Relaxed structures: Pa-3 MgSe2(110) on Pm-3m RbCaF3(110)

1 cell of MgSe2(110) on 2 of RbCaF3(110), with [001] along [1-10]; the film is strained by −2.6% and −2.6% in the plane and +1.9% along its normal. The learned potential PET-MAD placed the film on the substrate, for up to three pairs of terminations. DFT then relaxed up to 6 Å on each side of the interface, with the rest of the substrate held and the rest of the film rigid, and the same atoms of each slab alone.

The interface (12 Ca, 36 F, 16 Mg, 12 Rb and 32 Se atoms), relaxed in r2SCAN+rVV10:
108
Lattice="0 6.2758 0 -8.8753 0 0 0 0 50.4" pbc="T T F"
F -6.654 1.979 6.686
F -2.216 1.979 6.686
F -8.871 5.999 7.585
F -4.434 5.999 7.585
Ca -6.652 0.092 7.709
Ca -2.214 0.092 7.709
Rb -8.873 3.101 7.792
Rb -4.435 3.101 7.792
F -6.657 4.557 9.073
F -2.219 4.557 9.073
F -6.662 1.299 9.52
F -2.224 1.299 9.52
Ca -6.654 3.124 10.809
Ca -2.217 3.124 10.809
F -8.874 3.17 10.831
F -4.436 3.17 10.831
Rb -8.874 6.248 10.903
Rb -4.436 6.248 10.903
F -6.657 1.569 12.401
F -2.219 1.569 12.401
F -6.657 4.707 12.401
F -2.219 4.707 12.401
Ca -6.657 0 13.97
F -4.438 0 13.97
Ca -2.219 0 13.97
F 0 0 13.97
Rb -4.438 3.138 13.97
Rb 0 3.138 13.97
F -6.657 1.569 15.539
F -2.219 1.569 15.539
F -6.657 4.707 15.539
F -2.219 4.707 15.539
Rb -4.438 0 17.108
Rb 0 0 17.108
Ca -6.657 3.138 17.108
F -4.438 3.138 17.108
Ca -2.219 3.138 17.108
F 0 3.138 17.108
F -6.657 1.569 18.677
F -2.219 1.569 18.677
F -6.657 4.707 18.677
F -2.219 4.707 18.677
F -4.429 0.017 20.227
F -0.001 0.035 20.215
Rb -4.414 3.155 20.205
Rb -0.021 3.154 20.206
Ca -6.651 6.268 20.218
Ca -2.216 6.264 20.261
F -2.209 4.545 21.694
F -6.66 4.585 21.657
F -6.635 1.368 21.955
F -2.226 1.37 22.045
F -4.422 3.188 23.057
F -0.005 3.164 23.075
Rb -8.853 6.167 23.163
Rb -4.42 6.162 23.207
Ca -6.651 3.117 23.291
Ca -2.212 3.133 23.438
F -2.132 5.094 24.601
F -6.678 4.798 24.724
Se -6.665 1.299 25.58
Se -1.08 1.477 26.246
Se -3.178 2.643 26.382
Mg -2.168 5.24 26.49
Mg -6.577 5.205 26.565
Se -6.596 2.749 27.424
Se -4.366 5.904 27.776
Mg -8.842 2.045 28.65
Mg -4.342 2.089 28.717
Se -0.914 4.535 28.701
Se -7.832 5.859 28.796
Se -4.345 4.516 29.709
Se -2.143 1.367 30.079
Se -5.602 1.401 31.042
Se -7.579 2.701 31.041
Mg -6.571 5.176 31.074
Mg -2.14 5.19 31.054
Se -2.145 2.73 32.017
Se -8.797 5.869 32.401
Mg -8.796 2.05 33.367
Mg -4.356 2.05 33.373
Se -5.338 4.531 33.374
Se -3.372 5.844 33.372
Se -8.791 4.503 34.341
Se -6.572 1.363 34.72
Se -1.152 1.389 35.689
Se -3.12 2.707 35.695
Mg -6.577 5.186 35.695
Mg -2.136 5.183 35.694
Se -6.583 2.73 36.66
Se -4.359 5.869 37.043
Mg -8.793 2.05 38.016
Mg -4.359 2.05 38.01
Se -0.901 4.531 38.017
Se -7.809 5.844 38.015
Se -4.341 4.514 39.002
Se -2.137 1.38 39.305
Se -7.535 2.712 40.22
Se -5.627 1.326 40.27
Mg -2.149 5.292 40.422
Mg -6.528 5.136 40.468
Se -2.059 2.777 41.243
Se -8.739 5.756 41.887
Mg -4.296 2.119 42.316
Mg -8.764 2.075 42.384
Se -3.405 5.942 42.723
Se -5.316 4.494 42.809
Se -8.835 4.242 43.736

The strained slab of Pa-3 MgSe2(110) alone (16 Mg and 32 Se atoms), relaxed in r2SCAN+rVV10:
48
Lattice="0 6.2758 0 -8.8753 0 0 0 0 32" pbc="T T F"
Se -6.598 1.125 6.781
Se -1.158 1.349 7.683
Se -3.077 2.797 7.781
Mg -6.595 5.238 8.138
Mg -2.171 5.248 8.205
Se -6.634 2.642 8.626
Se -4.405 5.917 9.286
Mg -8.84 1.989 10.037
Mg -4.335 2.169 10.076
Se -0.864 4.475 10.271
Se -7.816 5.839 10.324
Se -4.349 4.525 11.211
Se -2.151 1.383 11.527
Se -5.574 1.419 12.47
Se -7.57 2.687 12.471
Mg -2.139 5.209 12.544
Mg -6.556 5.178 12.577
Se -2.136 2.733 13.48
Se -8.788 5.872 13.864
Mg -8.787 2.054 14.83
Mg -4.346 2.054 14.835
Se -5.33 4.534 14.837
Se -3.363 5.847 14.835
Se -8.782 4.506 15.804
Se -6.563 1.366 16.183
Se -1.143 1.392 17.152
Se -3.111 2.711 17.158
Mg -6.568 5.189 17.158
Mg -2.127 5.186 17.157
Se -6.574 2.733 18.123
Se -4.35 5.872 18.506
Mg -8.784 2.054 19.479
Mg -4.349 2.054 19.473
Se -0.892 4.534 19.48
Se -7.8 5.847 19.478
Se -4.332 4.517 20.465
Se -2.128 1.383 20.768
Se -5.618 1.329 21.733
Se -7.526 2.715 21.683
Mg -6.519 5.139 21.931
Mg -2.14 5.295 21.885
Se -2.05 2.78 22.706
Se -8.73 5.759 23.35
Mg -8.755 2.079 23.847
Mg -4.287 2.123 23.779
Se -3.396 5.945 24.186
Se -5.307 4.497 24.272
Se -8.826 4.245 25.199
